Relaxed structures from a DFT study of La on Al's site next to interstitial O in Al2O3 (R-3c)

They can include metastable forms, forms that only their symmetry keeps from distorting, and reference structures, such as a clean host or a free molecule. Many lattices were held, and may come from another functional. Learned potentials proposed many of the starting structures, and made any amorphous part.

A supercell with the defect (31 Al, 1 La and 49 O atoms, charge +1, net moment 1 μB), relaxed in HSE06:
81
Lattice="4.7596 8.2438 0 9.5191 0 0 4.7596 -2.7479 -8.6642" pbc="T T T"
Al 9.806 -0.023 -8.584
Al 14.284 0.013 -8.418
Al 11.916 4.126 -8.415
Al 16.667 4.108 -8.442
O 5.623 -1.426 -7.67
O 10.583 -1.416 -7.656
O 7.461 0.185 -7.704
O 12.71 5.63 -7.667
O 12.663 -0.111 -7.584
O 10.306 1.49 -7.625
O 14.942 1.553 -7.587
O 8.057 2.75 -7.589
O 12.803 2.778 -7.568
O 10.241 3.972 -7.62
O 15.016 4.018 -7.617
O 17.424 5.578 -7.633
O 8.646 -0.107 -7.237
Al 9.489 5.426 -6.791
Al 14.37 5.514 -6.797
Al 11.918 1.371 -6.731
Al 6.971 1.655 -6.621
Al 11.951 -1.381 -6.27
Al 9.507 2.744 -6.251
Al 14.191 2.824 -6.253
La 7.104 -1.375 -5.65
O 4.097 -1.486 -5.436
O 9.226 -1.476 -5.385
O 11.236 0.112 -5.419
O 8.529 1.407 -5.383
O 13.308 1.444 -5.386
O 11.133 2.566 -5.397
O 6.317 2.811 -5.4
O 8.697 4.18 -5.444
O 13.506 4.306 -5.429
O 10.77 5.087 -5.405
O 15.843 5.469 -5.45
O 6.171 0.526 -5.347
Al 9.615 0.066 -4.554
Al 7.141 4.153 -4.568
Al 4.651 0.064 -4.526
Al 11.887 4.003 -4.531
Al 11.89 1.367 -4.091
Al 9.485 5.408 -4.091
Al 14.367 5.511 -4.09
Al 7.096 1.44 -4.012
O 10.302 6.962 -3.365
O 8.03 -0.046 -3.347
O 12.616 5.422 -3.345
O 3.306 0.012 -3.228
O 10.253 1.247 -3.249
O 5.456 1.287 -3.162
O 7.873 2.881 -3.242
O 12.617 2.858 -3.237
O 5.69 4.143 -3.236
O 10.439 4.085 -3.191
O 7.879 5.385 -3.244
O 15.05 6.989 -3.199
Al 9.516 2.724 -2.39
Al 4.746 2.787 -2.44
Al 11.896 6.849 -2.391
Al 7.168 6.857 -2.387
Al 4.764 0.042 -1.884
Al 9.545 -0.046 -1.932
Al 7.181 4.137 -1.932
Al 11.88 4.094 -1.897
O 1.666 -0.153 -1.094
O 6.433 -0.138 -1.121
O 8.801 1.448 -1.149
O 6.321 2.719 -1.145
O 10.963 2.712 -1.094
O 4.069 4.006 -1.104
O 8.802 4 -1.073
O 6.446 5.595 -1.083
O 11.184 5.593 -1.096
O 13.359 6.845 -1.114
O 8.633 6.864 -1.121
O 4.033 1.532 -1.041
Al 2.327 1.298 -0.264
Al 7.232 1.313 -0.266
Al 4.786 5.495 -0.258
Al 9.519 5.5 -0.249

A supercell with the defect (31 Al, 1 La and 49 O atoms, charge +1, net moment 1 μB), relaxed in PBEsol:
81
Lattice="4.7596 8.2438 0 9.5191 0 0 4.7596 -2.7479 -8.6642" pbc="T T T"
Al 9.776 -0.015 -8.552
Al 14.282 0.015 -8.423
Al 11.91 4.13 -8.415
Al 16.667 4.11 -8.444
O 5.608 -1.441 -7.672
O 10.586 -1.42 -7.652
O 7.423 0.156 -7.727
O 12.705 5.625 -7.662
O 12.661 -0.11 -7.583
O 10.313 1.505 -7.622
O 14.936 1.553 -7.592
O 8.066 2.752 -7.596
O 12.805 2.78 -7.569
O 10.239 3.974 -7.621
O 15.017 4.014 -7.617
O 17.422 5.581 -7.63
O 8.647 -0.159 -7.195
Al 9.487 5.422 -6.78
Al 14.366 5.512 -6.805
Al 11.923 1.374 -6.73
Al 6.991 1.626 -6.657
Al 11.951 -1.38 -6.272
Al 9.513 2.74 -6.256
Al 14.204 2.817 -6.253
La 7.121 -1.365 -5.668
O 15.843 5.462 -5.453
O 4.097 -1.49 -5.433
O 9.252 -1.49 -5.385
O 11.24 0.113 -5.417
O 6.166 0.52 -5.369
O 8.532 1.409 -5.381
O 13.312 1.445 -5.383
O 11.136 2.567 -5.393
O 6.334 2.796 -5.404
O 8.702 4.182 -5.445
O 13.515 4.305 -5.426
O 10.78 5.093 -5.416
Al 9.614 0.073 -4.557
Al 7.147 4.145 -4.558
Al 4.652 0.059 -4.527
Al 11.893 4.007 -4.533
Al 11.893 1.371 -4.084
Al 9.49 5.416 -4.09
Al 14.361 5.497 -4.074
Al 7.096 1.443 -4.026
O 8.032 -0.046 -3.358
O 10.301 6.967 -3.365
O 12.616 5.422 -3.346
O 3.305 0.012 -3.225
O 10.253 1.249 -3.245
O 5.46 1.282 -3.171
O 7.873 2.883 -3.241
O 12.62 2.86 -3.231
O 5.694 4.135 -3.231
O 10.442 4.093 -3.197
O 7.877 5.385 -3.243
O 15.045 6.988 -3.2
Al 9.516 2.73 -2.394
Al 4.75 2.778 -2.424
Al 7.166 6.861 -2.387
Al 11.897 6.854 -2.397
Al 4.764 0.04 -1.885
Al 9.548 -0.038 -1.927
Al 7.174 4.137 -1.925
Al 11.882 4.096 -1.894
O 1.67 -0.144 -1.091
O 6.433 -0.135 -1.122
O 8.798 1.453 -1.145
O 6.305 2.723 -1.136
O 10.953 2.714 -1.1
O 4.065 4.009 -1.099
O 8.798 4.002 -1.076
O 6.442 5.6 -1.083
O 11.182 5.598 -1.098
O 8.63 6.864 -1.12
O 13.358 6.85 -1.117
O 4.034 1.531 -1.043
Al 2.339 1.32 -0.25
Al 7.222 1.322 -0.267
Al 4.782 5.499 -0.259
Al 9.516 5.501 -0.251

A supercell with the defect (31 Al, 1 La and 49 O atoms, charge +1, net moment 1 μB), relaxed in RPBE:
81
Lattice="4.7596 8.2438 0 9.5191 0 0 4.7596 -2.7479 -8.6642" pbc="T T T"
Al 9.777 -0.016 -8.556
Al 14.282 0.016 -8.423
Al 11.911 4.131 -8.414
Al 16.666 4.11 -8.444
O 5.605 -1.44 -7.672
O 10.584 -1.423 -7.654
O 7.424 0.167 -7.737
O 12.708 5.622 -7.662
O 12.664 -0.107 -7.583
O 10.317 1.503 -7.624
O 14.935 1.55 -7.592
O 8.064 2.752 -7.596
O 12.8 2.781 -7.568
O 10.241 3.978 -7.623
O 15.019 4.018 -7.617
O 17.424 5.577 -7.631
O 8.651 -0.149 -7.193
Al 9.487 5.422 -6.782
Al 14.366 5.511 -6.804
Al 11.924 1.374 -6.73
Al 6.99 1.63 -6.656
Al 11.951 -1.38 -6.272
Al 9.514 2.742 -6.256
Al 14.202 2.818 -6.253
La 7.118 -1.368 -5.663
O 15.847 5.463 -5.452
O 4.096 -1.486 -5.434
O 9.25 -1.487 -5.384
O 11.238 0.109 -5.417
O 6.164 0.519 -5.371
O 8.538 1.414 -5.377
O 13.315 1.446 -5.383
O 11.134 2.568 -5.393
O 6.33 2.8 -5.404
O 8.7 4.18 -5.445
O 13.512 4.302 -5.425
O 10.781 5.088 -5.419
Al 9.613 0.075 -4.556
Al 7.147 4.146 -4.558
Al 4.65 0.058 -4.527
Al 11.894 4.004 -4.531
Al 11.893 1.37 -4.084
Al 9.49 5.415 -4.09
Al 14.361 5.498 -4.074
Al 7.096 1.443 -4.025
O 8.029 -0.044 -3.354
O 10.3 6.962 -3.361
O 12.619 5.423 -3.341
O 3.302 0.012 -3.225
O 5.462 1.285 -3.17
O 10.255 1.252 -3.245
O 7.875 2.88 -3.241
O 12.621 2.855 -3.231
O 5.69 4.135 -3.231
O 10.437 4.092 -3.196
O 7.88 5.39 -3.244
O 15.047 6.984 -3.199
Al 9.516 2.729 -2.394
Al 4.749 2.778 -2.426
Al 7.167 6.861 -2.387
Al 11.896 6.853 -2.394
Al 4.764 0.04 -1.885
Al 9.548 -0.039 -1.927
Al 7.174 4.137 -1.925
Al 11.882 4.096 -1.894
O 1.669 -0.14 -1.091
O 6.431 -0.133 -1.123
O 8.795 1.45 -1.146
O 6.31 2.722 -1.136
O 10.956 2.713 -1.103
O 4.063 4.013 -1.101
O 8.795 4.005 -1.075
O 6.44 5.596 -1.083
O 11.18 5.594 -1.097
O 13.361 6.849 -1.117
O 8.635 6.864 -1.121
O 4.032 1.528 -1.043
Al 7.222 1.321 -0.267
Al 4.782 5.499 -0.26
Al 9.515 5.501 -0.251
Al 2.339 1.318 -0.25

A supercell with the defect (31 Al, 1 La and 49 O atoms, charge +1, net moment 1 μB), relaxed in r2SCAN:
81
Lattice="4.7596 8.2438 0 9.5191 0 0 4.7596 -2.7479 -8.6642" pbc="T T T"
Al 9.79 -0.021 -8.573
Al 14.28 0.016 -8.425
Al 11.913 4.127 -8.418
Al 16.666 4.108 -8.444
O 5.609 -1.436 -7.678
O 10.585 -1.418 -7.654
O 7.436 0.168 -7.716
O 12.712 5.624 -7.669
O 12.664 -0.109 -7.583
O 10.312 1.496 -7.624
O 14.939 1.552 -7.59
O 8.06 2.749 -7.592
O 12.802 2.779 -7.568
O 10.24 3.973 -7.619
O 15.017 4.019 -7.617
O 17.424 5.577 -7.632
O 8.657 -0.126 -7.221
Al 9.486 5.421 -6.781
Al 14.371 5.514 -6.797
Al 11.923 1.372 -6.727
Al 6.98 1.636 -6.639
Al 11.952 -1.38 -6.272
Al 9.508 2.741 -6.253
Al 14.199 2.821 -6.255
La 7.112 -1.371 -5.658
O 4.096 -1.486 -5.434
O 9.241 -1.482 -5.381
O 11.238 0.113 -5.418
O 6.169 0.525 -5.353
O 8.534 1.406 -5.382
O 13.311 1.445 -5.385
O 11.134 2.568 -5.396
O 6.328 2.805 -5.407
O 8.699 4.178 -5.443
O 13.51 4.303 -5.427
O 10.771 5.089 -5.405
O 15.847 5.466 -5.45
Al 9.617 0.067 -4.552
Al 7.143 4.148 -4.565
Al 4.652 0.064 -4.525
Al 11.889 4.004 -4.531
Al 11.892 1.37 -4.09
Al 9.486 5.412 -4.089
Al 14.366 5.504 -4.083
Al 7.096 1.443 -4.021
O 10.3 6.964 -3.36
O 8.031 -0.043 -3.347
O 12.618 5.423 -3.343
O 3.305 0.013 -3.229
O 10.254 1.248 -3.248
O 5.459 1.288 -3.165
O 7.873 2.881 -3.241
O 12.618 2.859 -3.236
O 5.691 4.138 -3.234
O 10.437 4.088 -3.193
O 7.878 5.385 -3.243
O 15.049 6.986 -3.197
Al 9.516 2.726 -2.391
Al 4.747 2.783 -2.432
Al 7.168 6.86 -2.386
Al 11.897 6.852 -2.391
Al 4.765 0.041 -1.887
Al 9.548 -0.042 -1.93
Al 7.177 4.136 -1.931
Al 11.88 4.095 -1.898
O 1.668 -0.146 -1.092
O 6.432 -0.135 -1.12
O 8.797 1.45 -1.147
O 6.314 2.723 -1.138
O 10.958 2.714 -1.099
O 4.065 4.008 -1.102
O 8.798 4.003 -1.075
O 6.442 5.595 -1.082
O 11.183 5.594 -1.096
O 13.36 6.849 -1.114
O 8.632 6.863 -1.122
O 4.034 1.53 -1.043
Al 2.333 1.31 -0.255
Al 7.226 1.317 -0.265
Al 4.781 5.497 -0.258
Al 9.518 5.501 -0.249
